Relaxed structures from a DFT study of SiBrCl adsorbed on Si-terminated tetragonal WSi2(112)

They can include metastable forms and reference structures, such as a clean host or a free molecule. Learned potentials proposed many of the starting structures, and made any amorphous part.

A slab (BrClSi61W24), relaxed in rev-vdW-DF2 with the first 48 atoms held:
87
Lattice="12.8777 0 0 -3.2607 9.6582 0 0 0 25" pbc="T T F"
Si 3.079 3.092 6
Si 9.518 3.092 6
Si -0.154 6.311 6
Si 6.285 6.311 6
Si 3.051 9.531 6
Si 9.49 9.531 6
Si 5.51 2.3 6.67
Si 11.949 2.3 6.67
Si 2.276 5.519 6.67
Si 8.715 5.519 6.67
Si -0.957 8.739 6.67
Si 5.482 8.739 6.67
W 1.479 1.485 7.322
W 7.918 1.485 7.322
W 4.685 4.705 7.322
W 11.124 4.705 7.322
W 1.451 7.924 7.322
W 7.89 7.924 7.322
Si 3.887 0.671 7.973
Si 10.326 0.671 7.973
Si 0.654 3.89 7.973
Si 7.093 3.89 7.973
Si 3.86 7.109 7.973
Si 10.299 7.109 7.973
Si 3.085 3.098 8.643
Si 9.524 3.098 8.643
Si -0.148 6.317 8.643
Si 6.29 6.317 8.643
Si 3.057 9.537 8.643
Si 9.496 9.537 8.643
W 5.493 2.283 9.294
W 11.932 2.283 9.294
W 2.26 5.503 9.294
W 8.699 5.503 9.294
W -0.973 8.722 9.294
W 5.465 8.722 9.294
Si 1.462 1.468 9.946
Si 7.901 1.468 9.946
Si 4.668 4.688 9.946
Si 11.107 4.688 9.946
Si 1.435 7.907 9.946
Si 7.874 7.907 9.946
Si 3.893 0.676 10.616
Si 10.332 0.676 10.616
Si 0.66 3.896 10.616
Si 7.099 3.896 10.616
Si 3.866 7.115 10.616
Si 10.304 7.115 10.616
W 3.075 3.084 11.273
W 9.517 3.085 11.269
W -0.16 6.307 11.273
W 6.281 6.317 11.278
W 3.053 9.525 11.276
W 9.488 9.529 11.283
Si 5.51 2.295 11.88
Si 11.927 2.305 11.887
Si 2.265 5.514 11.873
Si 8.708 5.522 11.882
Si -0.965 8.733 11.883
Si 5.486 8.742 11.924
Si 1.497 1.458 12.705
Si 7.909 1.441 12.776
Si 4.669 4.662 12.757
Si 11.12 4.671 12.754
Si 1.433 7.885 12.755
Si 7.861 7.901 12.773
W 3.92 0.704 13.185
W 10.372 0.727 13.242
W 0.699 3.938 13.18
W 7.124 3.919 13.177
W 3.864 7.127 13.161
W 10.325 7.141 13.183
Si 3.096 3.042 13.892
Si 9.527 3.057 13.869
Si 6.304 6.234 13.881
Si -0.154 6.254 13.892
Si 9.497 9.443 13.906
Si 3.058 9.482 13.89
Si -0.521 2.125 14.353
Si 5.739 2.204 14.388
Si 2.517 5.413 14.372
Si 8.978 5.388 14.396
Si -0.687 8.606 14.386
Si 5.572 8.44 14.521
Si 9.965 0.349 15.72
Cl 8.808 1.61 16.918
Br 8.296 9.19 17.116

A slab (BrClSi61W24), relaxed in rev-vdW-DF2 with the first 48 atoms held:
87
Lattice="12.8777 0 0 -3.2607 9.6582 0 0 0 25" pbc="T T F"
Si 3.079 3.092 6
Si 9.518 3.092 6
Si -0.154 6.311 6
Si 6.285 6.311 6
Si 3.051 9.531 6
Si 9.49 9.531 6
Si 5.51 2.3 6.67
Si 11.949 2.3 6.67
Si 2.276 5.519 6.67
Si 8.715 5.519 6.67
Si -0.957 8.739 6.67
Si 5.482 8.739 6.67
W 1.479 1.485 7.322
W 7.918 1.485 7.322
W 4.685 4.705 7.322
W 11.124 4.705 7.322
W 1.451 7.924 7.322
W 7.89 7.924 7.322
Si 3.887 0.671 7.973
Si 10.326 0.671 7.973
Si 0.654 3.89 7.973
Si 7.093 3.89 7.973
Si 3.86 7.109 7.973
Si 10.299 7.109 7.973
Si 3.085 3.098 8.643
Si 9.524 3.098 8.643
Si -0.148 6.317 8.643
Si 6.29 6.317 8.643
Si 3.057 9.537 8.643
Si 9.496 9.537 8.643
W 5.493 2.283 9.294
W 11.932 2.283 9.294
W 2.26 5.503 9.294
W 8.699 5.503 9.294
W -0.973 8.722 9.294
W 5.465 8.722 9.294
Si 1.462 1.468 9.946
Si 7.901 1.468 9.946
Si 4.668 4.688 9.946
Si 11.107 4.688 9.946
Si 1.435 7.907 9.946
Si 7.874 7.907 9.946
Si 3.893 0.676 10.616
Si 10.332 0.676 10.616
Si 0.66 3.896 10.616
Si 7.099 3.896 10.616
Si 3.866 7.115 10.616
Si 10.304 7.115 10.616
W 3.08 3.083 11.267
W 9.531 3.102 11.325
W -0.157 6.312 11.272
W 6.275 6.311 11.27
W 3.041 9.53 11.274
W 9.499 9.525 11.289
Si 5.502 2.292 11.88
Si 11.931 2.303 11.922
Si 2.275 5.519 11.874
Si 8.717 5.509 11.88
Si -0.963 8.727 11.881
Si 5.469 8.735 11.878
Si 1.491 1.46 12.697
Si 7.87 1.453 12.749
Si 11.131 4.702 12.729
Si 1.431 7.895 12.745
Si 7.839 7.906 12.734
Si 4.654 4.678 12.755
W 3.909 0.7 13.186
W 10.341 0.685 13.161
W 0.705 3.914 13.158
W 7.118 3.924 13.176
W 3.885 7.142 13.189
W 10.326 7.14 13.182
Si 9.406 3.023 13.941
Si 3.063 3.076 13.883
Si -0.167 6.256 13.895
Si 6.224 6.322 13.884
Si 3.019 9.534 13.896
Si 9.456 9.456 13.899
Si 5.503 2.416 14.394
Si 2.32 5.549 14.372
Si 8.572 5.766 14.362
Si -0.784 8.661 14.388
Si 5.446 8.902 14.382
Si -0.563 2.103 14.455
Si 10.765 3.054 15.905
Br -1.551 4.934 17.041
Cl 9.707 1.907 17.287

A slab (BrClSi61W24), relaxed in rev-vdW-DF2 with the first 48 atoms held:
87
Lattice="12.8777 0 0 -3.2607 9.6582 0 0 0 25" pbc="T T F"
Si 3.079 3.092 6
Si 9.518 3.092 6
Si -0.154 6.311 6
Si 6.285 6.311 6
Si 3.051 9.531 6
Si 9.49 9.531 6
Si 5.51 2.3 6.67
Si 11.949 2.3 6.67
Si 2.276 5.519 6.67
Si 8.715 5.519 6.67
Si -0.957 8.739 6.67
Si 5.482 8.739 6.67
W 1.479 1.485 7.322
W 7.918 1.485 7.322
W 4.685 4.705 7.322
W 11.124 4.705 7.322
W 1.451 7.924 7.322
W 7.89 7.924 7.322
Si 3.887 0.671 7.973
Si 10.326 0.671 7.973
Si 0.654 3.89 7.973
Si 7.093 3.89 7.973
Si 3.86 7.109 7.973
Si 10.299 7.109 7.973
Si 3.085 3.098 8.643
Si 9.524 3.098 8.643
Si -0.148 6.317 8.643
Si 6.29 6.317 8.643
Si 3.057 9.537 8.643
Si 9.496 9.537 8.643
W 5.493 2.283 9.294
W 11.932 2.283 9.294
W 2.26 5.503 9.294
W 8.699 5.503 9.294
W -0.973 8.722 9.294
W 5.465 8.722 9.294
Si 1.462 1.468 9.946
Si 7.901 1.468 9.946
Si 4.668 4.688 9.946
Si 11.107 4.688 9.946
Si 1.435 7.907 9.946
Si 7.874 7.907 9.946
Si 3.893 0.676 10.616
Si 10.332 0.676 10.616
Si 0.66 3.896 10.616
Si 7.099 3.896 10.616
Si 3.866 7.115 10.616
Si 10.304 7.115 10.616
W 3.081 3.086 11.276
W 9.516 3.091 11.283
W -0.158 6.304 11.273
W 6.285 6.304 11.27
W 3.047 9.537 11.278
W 9.485 9.526 11.273
Si 5.514 2.303 11.923
Si 11.94 2.294 11.883
Si 2.277 5.514 11.879
Si 8.694 5.524 11.887
Si -0.968 8.733 11.872
Si 5.475 8.741 11.882
Si 11.142 4.679 12.707
Si 1.461 1.446 12.754
Si 7.889 1.461 12.774
Si 4.677 4.661 12.777
Si 1.436 7.881 12.757
Si 7.886 7.889 12.755
W 3.891 0.688 13.161
W 10.353 0.701 13.183
W 0.687 3.923 13.185
W 7.141 3.944 13.244
W 3.891 7.139 13.176
W 10.343 7.158 13.18
Si 3.086 3.043 13.89
Si 9.53 3.007 13.9
Si -0.137 6.261 13.893
Si 6.294 6.273 13.874
Si 3.07 9.454 13.882
Si 9.49 9.473 13.892
Si -0.657 2.167 14.386
Si 9.118 5.349 14.354
Si 2.507 5.423 14.387
Si -0.717 8.632 14.372
Si 5.743 8.607 14.395
Si 5.593 2.006 14.519
Si 6.754 3.547 15.725
Cl 8.216 2.754 17.001
Br 5.531 4.921 17.038

A slab (BrClSi61W24), relaxed in rev-vdW-DF2 with the first 48 atoms held:
87
Lattice="12.8777 0 0 -3.2607 9.6582 0 0 0 25" pbc="T T F"
Si 3.079 3.092 6
Si 9.518 3.092 6
Si -0.154 6.311 6
Si 6.285 6.311 6
Si 3.051 9.531 6
Si 9.49 9.531 6
Si 5.51 2.3 6.67
Si 11.949 2.3 6.67
Si 2.276 5.519 6.67
Si 8.715 5.519 6.67
Si -0.957 8.739 6.67
Si 5.482 8.739 6.67
W 1.479 1.485 7.322
W 7.918 1.485 7.322
W 4.685 4.705 7.322
W 11.124 4.705 7.322
W 1.451 7.924 7.322
W 7.89 7.924 7.322
Si 3.887 0.671 7.973
Si 10.326 0.671 7.973
Si 0.654 3.89 7.973
Si 7.093 3.89 7.973
Si 3.86 7.109 7.973
Si 10.299 7.109 7.973
Si 3.085 3.098 8.643
Si 9.524 3.098 8.643
Si -0.148 6.317 8.643
Si 6.29 6.317 8.643
Si 3.057 9.537 8.643
Si 9.496 9.537 8.643
W 5.493 2.283 9.294
W 11.932 2.283 9.294
W 2.26 5.503 9.294
W 8.699 5.503 9.294
W -0.973 8.722 9.294
W 5.465 8.722 9.294
Si 1.462 1.468 9.946
Si 7.901 1.468 9.946
Si 4.668 4.688 9.946
Si 11.107 4.688 9.946
Si 1.435 7.907 9.946
Si 7.874 7.907 9.946
Si 3.893 0.676 10.616
Si 10.332 0.676 10.616
Si 0.66 3.896 10.616
Si 7.099 3.896 10.616
Si 3.866 7.115 10.616
Si 10.304 7.115 10.616
W 3.088 3.086 11.289
W 9.507 3.091 11.274
W -0.141 6.322 11.324
W 6.285 6.302 11.267
W 3.049 9.532 11.271
W 9.482 9.53 11.27
Si 5.504 2.289 11.881
Si 11.936 2.295 11.877
Si 2.259 5.523 11.922
Si 8.707 5.511 11.88
Si -0.955 8.729 11.881
Si 5.48 8.739 11.874
Si 1.428 1.467 12.735
Si 7.897 1.457 12.746
Si 4.695 4.68 12.7
Si 11.076 4.672 12.748
Si 1.459 7.922 12.727
Si 7.86 7.898 12.754
W 3.916 0.701 13.184
W 10.351 0.703 13.189
W 0.669 3.905 13.16
W 7.115 3.92 13.186
W 3.909 7.134 13.159
W 10.324 7.143 13.176
Si 3.045 3.019 13.899
Si 9.484 3.095 13.896
Si -0.267 6.238 13.943
Si 6.269 6.296 13.883
Si 3.041 9.479 13.89
Si 9.429 9.541 13.884
Si 5.681 2.225 14.388
Si 11.909 2.468 14.38
Si 8.709 5.637 14.395
Si 5.527 8.768 14.373
Si -1.102 8.986 14.364
Si 2.633 5.324 14.456
Si 1.097 6.308 15.902
Cl 1.637 8.06 16.911
Br -0.08 5.12 17.412

A slab (BrClSi61W24), relaxed in rev-vdW-DF2 with the first 48 atoms held:
87
Lattice="12.8777 0 0 -3.2607 9.6582 0 0 0 25" pbc="T T F"
Si 3.079 3.092 6
Si 9.518 3.092 6
Si -0.154 6.311 6
Si 6.285 6.311 6
Si 3.051 9.531 6
Si 9.49 9.531 6
Si 5.51 2.3 6.67
Si 11.949 2.3 6.67
Si 2.276 5.519 6.67
Si 8.715 5.519 6.67
Si -0.957 8.739 6.67
Si 5.482 8.739 6.67
W 1.479 1.485 7.322
W 7.918 1.485 7.322
W 4.685 4.705 7.322
W 11.124 4.705 7.322
W 1.451 7.924 7.322
W 7.89 7.924 7.322
Si 3.887 0.671 7.973
Si 10.326 0.671 7.973
Si 0.654 3.89 7.973
Si 7.093 3.89 7.973
Si 3.86 7.109 7.973
Si 10.299 7.109 7.973
Si 3.085 3.098 8.643
Si 9.524 3.098 8.643
Si -0.148 6.317 8.643
Si 6.29 6.317 8.643
Si 3.057 9.537 8.643
Si 9.496 9.537 8.643
W 5.493 2.283 9.294
W 11.932 2.283 9.294
W 2.26 5.503 9.294
W 8.699 5.503 9.294
W -0.973 8.722 9.294
W 5.465 8.722 9.294
Si 1.462 1.468 9.946
Si 7.901 1.468 9.946
Si 4.668 4.688 9.946
Si 11.107 4.688 9.946
Si 1.435 7.907 9.946
Si 7.874 7.907 9.946
Si 3.893 0.676 10.616
Si 10.332 0.676 10.616
Si 0.66 3.896 10.616
Si 7.099 3.896 10.616
Si 3.866 7.115 10.616
Si 10.304 7.115 10.616
W 3.08 3.085 11.268
W 9.521 3.078 11.27
W -0.158 6.308 11.275
W 6.284 6.313 11.279
W 3.042 9.528 11.271
W 9.483 9.532 11.28
Si 5.501 2.3 11.88
Si 2.274 5.52 11.876
Si 8.715 5.514 11.881
Si -0.964 8.73 11.879
Si 5.458 8.751 11.854
Si 11.935 2.289 11.957
Si 1.495 1.479 12.67
Si 7.896 7.889 12.744
Si 7.89 1.454 12.768
Si 4.664 4.666 12.763
Si 11.126 4.666 12.754
Si 1.43 7.883 12.762
W 3.907 0.703 13.181
W 10.332 0.702 13.246
W 0.702 3.918 13.176
W 7.122 3.921 13.174
W 3.877 7.14 13.178
W 10.334 7.144 13.184
Si 3.087 3.039 13.891
Si 9.508 3.058 13.868
Si -0.153 6.238 13.9
Si 6.304 6.225 13.899
Si 3.046 9.488 13.89
Si 9.494 9.485 13.879
Si 5.719 8.533 14.3
Si 5.728 2.204 14.389
Si 2.477 5.421 14.362
Si 8.978 5.398 14.392
Si -0.707 8.609 14.376
Si -0.418 2.161 14.617
Si 10.739 1.061 15.736
Cl 9.37 2.029 17
Br 8.24 8.993 17.031
